Relaxed crystal structures

Ni2Cu4InSb (P-4m2), relaxed in r2SCAN+rVV10:
{"group": "P-4m2", "cell": {"a": 4.28, "c": 5.811}, "sites": [["In", "1a", 0, 0, 0], ["Sb", "1c", 0.5, 0.5, 0.5], ["Cu", "1b", 0.5, 0.5, 0], ["Cu", "1d", 0, 0, 0.5], ["Ni", "2g", 0, 0.5, 0.2615], ["Cu", "2g", 0, 0.5, 0.7509]]}

Mg2CoCuSb2 (P-4m2), relaxed in r2SCAN+rVV10:
{"group": "P-4m2", "cell": {"a": 4.295, "c": 6.125}, "sites": [["Co", "1a", 0, 0, 0], ["Cu", "1c", 0.5, 0.5, 0.5], ["Sb", "2g", 0, 0.5, 0.2375], ["Mg", "2g", 0, 0.5, 0.7481]]}

NiCuZn2Sb (P3m1), relaxed in r2SCAN+rVV10:
{"group": "P3m1", "cell": {"a": 4.194, "c": 5.061}, "sites": [["Sb", "1a", 0, 0, 0], ["Ni", "1b", "1/3", "2/3", 0.0882], ["Zn", "1b", "1/3", "2/3", 0.5727], ["Cu", "1c", "2/3", "1/3", 0.7962], ["Zn", "1c", "2/3", "1/3", 0.3269]]}

CoCuZn2Sb2 (I-42d), relaxed in r2SCAN+rVV10:
{"group": "I-42d", "cell": {"a": 5.928, "c": 11.747}, "sites": [["Co", "4a", 0, 0, 0], ["Cu", "4b", 0, 0, 0.5], ["Sb", "8d", 0.2381, 0.25, 0.125], ["Zn", "8d", 0.7558, 0.25, 0.125]]}

NiCu2ZnSb2 (I212121), relaxed in r2SCAN+rVV10:
{"group": "I2_12_12_1", "cell": {"a": 5.866, "b": 5.905, "c": 11.703}, "sites": [["Ni", "4c", 0, 0.25, 0.3717], ["Cu", "4c", 0, 0.25, 0.8775], ["Sb", "4a", 0.2445, 0, 0.25], ["Sb", "4b", 0.25, 0.5136, 0], ["Zn", "4a", 0.7529, 0, 0.25], ["Cu", "4b", 0.25, 0.9936, 0]]}

CoCu2GaSb2 (I212121), relaxed in r2SCAN+rVV10:
{"group": "I2_12_12_1", "cell": {"a": 5.826, "b": 6.009, "c": 11.666}, "sites": [["Co", "4c", 0, 0.25, 0.3656], ["Cu", "4c", 0, 0.25, 0.8814], ["Sb", "4a", 0.2493, 0, 0.25], ["Sb", "4b", 0.25, 0.5216, 0], ["Ga", "4a", 0.7585, 0, 0.25], ["Cu", "4b", 0.25, 0.9893, 0]]}

MgNiCu2Sb2 (I212121), relaxed in r2SCAN+rVV10:
{"group": "I2_12_12_1", "cell": {"a": 5.948, "b": 5.986, "c": 11.858}, "sites": [["Ni", "4c", 0, 0.25, 0.3749], ["Cu", "4c", 0, 0.25, 0.8836], ["Sb", "4a", 0.2419, 0, 0.25], ["Sb", "4b", 0.25, 0.5163, 0], ["Mg", "4a", 0.7471, 0, 0.25], ["Cu", "4b", 0.25, 0.9877, 0]]}

LiNiCuZnSb2 (I212121), relaxed in r2SCAN:
{"group": "I2_12_12_1", "cell": {"a": 5.951, "b": 5.948, "c": 11.883}, "sites": [["Ni", "4c", 0, 0.25, 0.3704], ["Cu", "4c", 0, 0.25, 0.8737], ["Sb", "4a", 0.2426, 0, 0.25], ["Sb", "4b", 0.25, 0.5134, 0], ["Zn", "4a", 0.7555, 0, 0.25], ["Li", "4b", 0.25, 1.0014, 0]]}

Li2NiZnSb2 (I-42d), relaxed in r2SCAN:
{"group": "I-42d", "cell": {"a": 6.079, "c": 11.973}, "sites": [["Ni", "4a", 0, 0, 0], ["Zn", "4b", 0, 0, 0.5], ["Sb", "8d", 0.2244, 0.25, 0.125], ["Li", "8d", 0.7558, 0.25, 0.125]]}

Li2NiZnSb2 (Pna21), relaxed in r2SCAN:
{"group": "Pna2_1", "cell": {"a": 7.477, "b": 8.699, "c": 6.769}, "sites": [["Ni", "4a", 0.0789, 0.1252, 0], ["Zn", "4a", 0.0845, 0.6258, 0.0005], ["Sb", "4a", 0.0738, 0.1148, 0.3747], ["Sb", "4a", 0.0933, 0.6347, 0.4079], ["Li", "4a", 0.7443, 0.126, 0.1607], ["Li", "4a", 0.7487, 0.6231, 0.1645]]}

Li2NiZnSb2 (F-43m), relaxed in r2SCAN:
{"group": "F-43m", "cell": {"a": 12.091}, "sites": [["Ni", "16e", 0.6244, 0.6244, 0.6244], ["Zn", "16e", 0.1258, 0.1258, 0.1258], ["Sb", "4a", 0, 0, 0], ["Sb", "4b", 0.5, 0.5, 0.5], ["Sb", "24g", 0.9884, 0.25, 0.25], ["Li", "4c", 0.25, 0.25, 0.25], ["Li", "4d", 0.75, 0.75, 0.75], ["Li", "24f", 0.2576, 0, 0]]}

LiNiCuZnSb2 (I212121), relaxed in r2SCAN+rVV10:
{"group": "I2_12_12_1", "cell": {"a": 5.923, "b": 5.921, "c": 11.836}, "sites": [["Ni", "4c", 0, 0.25, 0.3706], ["Cu", "4c", 0, 0.25, 0.874], ["Sb", "4a", 0.2428, 0, 0.25], ["Sb", "4b", 0.25, 0.5133, 0], ["Zn", "4a", 0.7548, 0, 0.25], ["Li", "4b", 0.25, 0.0015, 0]]}

LiNiCuZnSb2 (R3m), relaxed in r2SCAN+rVV10:
{"group": "R3m", "cell": {"a": 4.169, "c": 20.662}, "sites": [["Sb", "3a", 0, 0, 0], ["Ni", "3a", 0, 0, 0.1216], ["Li", "3a", 0, 0, 0.2473], ["Sb", "3a", 0, 0, 0.4994], ["Cu", "3a", 0, 0, 0.6263], ["Zn", "3a", 0, 0, 0.7519]]}

LiNiCuZnSb2 (P4/nmm), relaxed in r2SCAN+rVV10:
{"group": "P4/nmm", "origin": 2, "cell": {"a": 4.119, "c": 11.867}, "sites": [["Ni", "2a", 0.75, 0.25, 0], ["Cu", "2b", 0.75, 0.25, 0.5], ["Sb", "2c", 0.25, 0.25, 0.8642], ["Zn", "2c", 0.25, 0.25, 0.1264], ["Sb", "2c", 0.25, 0.25, 0.3608], ["Li", "2c", 0.25, 0.25, 0.6372]]}

LiNiCuZnSb2 (I212121), relaxed in r2SCAN+rVV10:
{"group": "I2_12_12_1", "cell": {"a": 6.059, "b": 5.941, "c": 11.804}, "sites": [["Ni", "4c", 0, 0.25, 0.3748], ["Zn", "4c", 0, 0.25, 0.8686], ["Sb", "4a", 0.2241, 0, 0.25], ["Sb", "4b", 0.25, 0.5225, 0], ["Cu", "4a", 0.7705, 0, 0.25], ["Li", "4b", 0.25, 1, 0]]}
